Relaxed structures from a DFT study of interstitial Cl in amorphous InGaZnO4 of low density (5.53 g/cm³)

They can include metastable forms and reference structures, such as a clean host or a free molecule. Learned potentials proposed many of the starting structures, and made any amorphous part.

A periodic cell (ClGa24In24O96Zn24, charge -1), relaxed in r2SCAN:
169
Lattice="12.9385 0 0 0 12.9385 0 0 0 12.9385" pbc="T T T"
O 9.298 11.761 0.04
O 10.444 4.249 0.127
O 0.986 8.114 0.265
Ga 7.54 11.224 0.369
O 3.958 9.947 0.485
Ga 3.042 0.607 0.63
O 9.669 7.199 0.553
O 5.658 2.155 0.817
O 7.462 5.051 0.833
O 2.207 5.222 0.798
O 1.294 12.911 0.931
Ga 9.451 0.501 0.966
Zn 0.224 1.533 1.055
O 2.782 2.389 1.218
O 5.638 7.627 1.282
O 11.429 0.244 1.387
In 12.777 11.397 1.359
O 12.776 3.317 1.462
Zn 10.614 8.4 1.537
In 4.115 6.183 1.602
O 4.275 12.664 1.617
Zn 6.224 3.783 1.651
O 1.613 10.156 1.739
O 7.76 12.916 1.786
O 7.266 10.289 1.939
Ga 0.87 4.741 2.029
In 10.818 3.661 2.105
In 8.568 6.269 2.138
O 11.504 9.866 2.103
O 12.88 6.292 2.341
In 1.096 8.126 2.369
In 3.562 10.849 2.381
In 5.87 0.836 2.51
O 9.741 1.873 2.531
Ga 6.401 8.81 2.535
O 4.633 4.451 2.803
O 2.957 7.312 2.83
Ga 3.259 3.136 2.861
O 9.131 4.499 3.039
Zn 11.042 0.265 3.324
O 6.834 2.694 3.314
O 10.223 7.276 3.263
Zn 7.856 11.64 3.348
O 7.396 7.49 3.401
O 1.743 3.972 3.497
O 4.997 9.565 3.531
O 4.274 1.878 3.735
Ga 8.61 2.855 3.715
O 12.593 11.648 3.746
O 11.794 4.38 3.84
Ga 11.717 6.311 3.86
Ga 11.892 9.943 3.937
O 12.827 8.345 4.029
O 3.531 11.857 4.223
Zn 3.995 7.984 4.297
O 6.291 12.595 4.26
Zn 9.07 8.433 4.443
O 9.617 12.434 4.4
O 1.52 1.212 4.59
In 0.207 2.945 4.64
O 8.018 10.107 4.597
Ga 3.262 0.642 4.697
In 5.545 3.611 4.781
O 11.775 1.338 4.857
Cl 2.344 9.427 4.986
Zn 5.16 10.946 4.981
Zn 6.904 6.735 5.307
O 10.671 9.74 5.28
O 9.03 2.567 5.47
O 7.062 4.832 5.489
In 0.23 12.7 5.525
O 5.04 7.092 5.609
Ga 9.203 11.047 5.62
O 12.053 6.507 5.657
O 3.746 3.824 5.784
Zn 0.717 7.68 5.769
O 8.542 7.421 6.013
In 10.077 0.882 6.133
In 6.313 0.327 6.258
O 3.94 0.809 6.427
Zn 2.264 4.852 6.388
O 6.182 2.385 6.526
O 0.138 3.954 6.517
O 2.313 6.744 6.52
O 8.337 12.656 6.698
O 5.583 11.344 6.837
O 1.471 11.565 6.796
O 11.434 12.005 6.776
In 8.135 3.796 6.934
Ga 11.79 5.323 6.978
Ga 4.005 7.29 7.108
O 0.251 8.826 7.268
O 0.648 1.016 7.428
In 11.418 9.904 7.381
O 9.163 10.206 7.37
In 4.215 2.747 7.514
Ga 8.806 8.331 7.513
O 4.063 9.112 7.488
O 10.178 4.718 7.625
In 2.078 9.846 7.712
In 2.545 0.059 7.834
Zn 12.57 2.604 7.843
O 10.91 1.552 7.989
O 2.519 4.145 8.213
O 10.52 8.092 8.224
Zn 8.27 11.618 8.325
O 12.725 5.915 8.48
Ga 4.995 10.464 8.463
O 8.136 2.439 8.612
In 12.263 12.746 8.647
O 7.423 8.12 8.68
O 7.758 5.043 8.827
O 4.487 6.64 8.848
Zn 0.287 7.707 8.943
O 3.38 11.362 8.95
O 3.357 1.513 9.055
O 5.256 3.768 9.058
Ga 1.089 4.835 9.153
O 12.333 10.708 9.196
Zn 6.487 6.49 9.267
O 2.016 8.5 9.308
O 6.579 11.169 9.348
Ga 9.582 5.059 9.367
In 9.671 1.558 9.735
O 0.197 3.281 9.679
Ga 6.897 3.289 9.678
Zn 3.762 4.796 9.73
O 8.63 12.632 9.949
Ga 3.621 7.972 9.981
O 1.032 12.936 10.042
Ga 10.483 8.188 10.082
O 5.001 9.238 10.126
O 2.135 5.804 10.312
In 7.381 9.295 10.345
O 11.106 0.181 10.437
O 10.113 3.557 10.433
O 6.312 1.477 10.491
In 1.713 1.943 10.482
O 9.929 6.461 10.522
O 9.49 9.685 10.506
Ga 6.873 12.621 10.513
O 12.261 8.339 10.615
Zn 4.464 1.755 10.721
Zn 2.652 11.864 10.726
Ga 12.887 10.072 10.862
O 3.229 3.278 11.082
O 6.382 6.987 11.222
Zn 10.078 11.495 11.237
O 7.205 4.002 11.357
O 1.692 10.367 11.439
Zn 12.641 0.017 11.63
In 11.937 3.579 11.586
O 3.225 0.524 11.725
O 12.537 5.522 11.873
O 3.324 7.787 11.851
O 0.132 1.892 12.016
In 1.437 6.438 12.122
Ga 6.484 5.486 12.243
O 12.118 11.153 12.189
Zn 8.814 3.598 12.336
Zn 10.762 6.154 12.346
O 7.053 9.693 12.282
O 6.511 12.403 12.264
In 5.271 8.635 12.393
O 8.867 1.659 12.525
Zn 6.92 1.385 12.604
Ga 2.32 9.368 12.838
Zn 3.42 3.729 12.894
O 4.822 5.064 12.927

A periodic cell (ClGa24In24O96Zn24, charge -1), relaxed in HSE06:
169
Lattice="12.9385 0 0 0 12.9385 0 0 0 12.9385" pbc="T T T"
O 4.82 5.047 0.022
O 9.287 11.759 0.04
O 10.448 4.237 0.117
O 1.022 8.086 0.276
Ga 7.538 11.204 0.361
O 3.959 9.925 0.483
Ga 3.032 0.608 0.63
O 9.689 7.187 0.577
O 5.676 2.14 0.845
O 2.203 5.217 0.809
O 7.452 5.055 0.85
O 1.285 12.914 0.929
Ga 9.441 0.492 0.981
Zn 0.192 1.524 1.041
O 2.796 2.385 1.224
O 5.617 7.618 1.293
In 12.787 11.393 1.35
O 11.421 0.231 1.393
O 12.772 3.312 1.469
In 4.119 6.162 1.628
Zn 10.631 8.391 1.569
O 4.269 12.659 1.606
Zn 6.222 3.774 1.67
O 1.618 10.149 1.733
O 7.752 12.906 1.794
O 7.267 10.269 1.925
Ga 0.868 4.727 2.041
In 10.817 3.647 2.091
In 8.579 6.262 2.137
O 11.518 9.876 2.106
O 12.905 6.289 2.366
In 1.121 8.118 2.372
In 3.563 10.847 2.361
In 5.861 0.827 2.516
O 9.746 1.874 2.538
Ga 6.398 8.799 2.531
O 4.634 4.441 2.823
O 2.964 7.294 2.842
Ga 3.264 3.127 2.867
O 9.142 4.493 3.026
Zn 11.061 0.25 3.333
O 6.842 2.685 3.335
O 10.237 7.263 3.274
Zn 7.843 11.624 3.342
O 7.407 7.482 3.386
O 1.74 3.947 3.501
O 4.996 9.569 3.516
O 4.269 1.866 3.739
Ga 8.619 2.857 3.717
O 11.801 4.362 3.819
O 12.601 11.657 3.758
Ga 11.722 6.283 3.857
Ga 11.918 9.949 3.936
O 12.862 8.366 4.023
O 3.519 11.865 4.194
Zn 3.995 7.996 4.302
O 6.281 12.59 4.255
O 9.629 12.441 4.412
Zn 9.079 8.421 4.451
O 1.51 1.213 4.619
In 0.199 2.941 4.649
O 8.053 10.108 4.584
Ga 3.25 0.639 4.701
In 5.564 3.583 4.796
O 11.779 1.336 4.866
Cl 2.362 9.447 4.994
Zn 5.124 10.957 4.975
Zn 6.908 6.721 5.303
O 10.698 9.746 5.279
O 9.036 2.579 5.475
O 7.057 4.818 5.514
In 0.226 12.7 5.537
O 12.07 6.491 5.644
O 5.053 7.119 5.618
Ga 9.231 11.045 5.607
O 3.78 3.814 5.794
Zn 0.718 7.688 5.769
O 8.528 7.439 6.025
In 10.073 0.887 6.118
In 6.323 0.315 6.241
O 3.917 0.806 6.428
Zn 2.329 4.88 6.38
O 6.173 2.352 6.528
O 0.101 3.935 6.516
O 2.339 6.763 6.495
O 8.337 12.673 6.686
O 5.573 11.359 6.832
O 1.471 11.566 6.798
O 11.438 12.001 6.781
In 8.153 3.803 6.94
Ga 11.793 5.322 6.976
Ga 4.017 7.316 7.109
O 0.251 8.836 7.268
O 0.637 0.996 7.445
In 11.423 9.91 7.378
O 9.167 10.22 7.357
In 4.22 2.729 7.512
Ga 8.803 8.353 7.515
O 4.056 9.132 7.492
O 10.173 4.742 7.629
In 2.075 9.85 7.704
In 2.537 0.06 7.829
Zn 12.57 2.593 7.846
O 10.902 1.544 7.969
O 2.516 4.161 8.197
O 10.513 8.123 8.226
Zn 8.269 11.635 8.306
O 12.74 5.922 8.465
Ga 4.984 10.488 8.459
O 8.134 2.467 8.616
In 12.257 12.739 8.645
O 7.446 8.133 8.706
O 7.753 5.05 8.834
O 4.488 6.657 8.843
Zn 0.284 7.719 8.95
O 3.371 11.377 8.948
O 3.329 1.521 9.044
O 5.244 3.744 9.065
Ga 1.089 4.836 9.145
O 12.326 10.715 9.195
Zn 6.496 6.514 9.289
O 2.024 8.507 9.291
O 6.576 11.194 9.338
Ga 9.572 5.062 9.37
In 9.676 1.565 9.697
O 0.205 3.284 9.676
Ga 6.891 3.3 9.684
Zn 3.752 4.799 9.712
O 8.625 12.66 9.928
Ga 3.631 7.996 9.967
O 1.018 0.007 10.052
Ga 10.466 8.205 10.078
O 5.014 9.254 10.106
O 2.122 5.795 10.319
In 7.36 9.342 10.333
O 11.093 0.186 10.414
O 10.12 3.55 10.419
O 6.302 1.483 10.501
In 1.702 1.942 10.488
O 9.937 6.468 10.511
O 9.47 9.697 10.502
Ga 6.879 12.642 10.502
O 12.242 8.359 10.611
Zn 4.446 1.758 10.699
Zn 2.634 11.868 10.725
Ga 12.878 10.084 10.86
O 3.207 3.275 11.081
O 6.35 6.966 11.244
Zn 10.067 11.506 11.237
O 7.211 4.013 11.358
O 1.682 10.362 11.442
Zn 12.62 0.028 11.615
In 11.934 3.59 11.572
O 3.216 0.529 11.726
O 3.333 7.799 11.826
O 12.54 5.517 11.879
O 0.111 1.906 12.006
In 1.443 6.416 12.13
O 12.118 11.163 12.188
O 6.527 12.383 12.246
Zn 8.816 3.576 12.336
Ga 6.473 5.472 12.264
Zn 10.753 6.147 12.337
O 7.037 9.676 12.273
In 5.272 8.609 12.4
Zn 6.915 1.354 12.622
O 8.854 1.654 12.56
Ga 2.329 9.353 12.822
Zn 3.402 3.731 12.892
